Relaxed structures: InSe on GeI2

In the stack, the two sheets are strained by up to about 3% to share a cell.

The stack (Ge12I24In26Se26), relaxed in r2SCAN+rVV10:
88
Lattice="14.5535 0 0 -7.2768 12.6037 0 0 0 26.4489" pbc="T T F"
I 2.426 0 6.991
I 9.699 0.002 6.987
I -1.212 2.099 6.989
I 6.064 2.103 6.986
I 2.429 4.202 6.988
I 9.702 4.199 6.986
I -1.213 6.299 6.987
I 6.067 6.303 6.987
I -4.851 8.4 6.989
I 2.425 8.404 6.987
I -1.216 10.504 6.988
I 6.064 10.505 6.99
Ge 7.278 0.001 8.748
Ge 3.637 2.099 8.75
Ge 10.915 2.101 8.75
Ge -0.002 4.2 8.744
Ge -3.64 6.304 8.747
Ge 3.639 6.299 8.743
Ge 0 8.404 8.739
Ge 7.278 8.403 8.75
Ge -3.639 10.506 8.749
Ge 3.642 10.503 8.746
Ge 0 -0.001 8.752
Ge 7.277 4.201 8.75
I 12.126 0.006 10.519
I 1.226 2.098 10.514
I 8.485 2.101 10.523
I -2.417 4.189 10.507
I 4.862 4.21 10.511
I 1.223 6.302 10.476
I 8.491 6.3 10.52
I -2.434 8.386 10.495
I 4.85 8.42 10.501
I 1.196 10.509 10.49
I 8.486 10.503 10.524
I -2.433 12.599 10.517
Se 6.474 0.495 14.114
Se 10.388 1.462 14.111
Se -0.257 2.435 14.118
Se 3.659 3.396 14.119
Se 7.584 4.369 14.11
Se -3.053 5.351 14.124
Se 4.787 7.268 14.128
Se 8.708 8.252 14.111
Se -1.922 9.23 14.134
Se 2 10.183 14.14
Se 5.911 11.149 14.109
Se -4.727 12.13 14.107
Se 0.862 6.313 14.152
In 0.309 0.167 15.379
In 4.228 1.135 15.381
In 8.148 2.107 15.38
In 12.064 3.08 15.381
In 1.428 4.045 15.39
In 5.346 5.01 15.384
In 9.258 5.988 15.384
In -1.38 6.962 15.394
In 2.554 7.924 15.396
In 6.468 8.895 15.382
In -4.173 9.87 15.382
In -0.246 10.841 15.391
In 3.679 11.809 15.385
In 0.311 0.171 18.174
In 4.228 1.139 18.175
In 8.148 2.108 18.174
In 12.064 3.08 18.173
In 1.429 4.047 18.177
In 5.346 5.015 18.174
In 9.265 5.987 18.175
In -1.371 6.958 18.177
In 2.551 7.926 18.179
In 6.467 8.896 18.174
In -4.167 9.867 18.174
In -0.247 10.837 18.176
In 3.67 11.803 18.176
Se 6.467 0.493 19.441
Se 10.387 1.462 19.439
Se -0.251 2.431 19.439
Se 3.667 3.4 19.439
Se 7.586 4.371 19.439
Se -3.049 5.34 19.439
Se 0.869 6.31 19.439
Se 4.79 7.279 19.44
Se 8.707 8.25 19.437
Se -1.928 9.221 19.439
Se 1.99 10.189 19.441
Se 5.91 11.159 19.44
Se -4.728 12.128 19.437
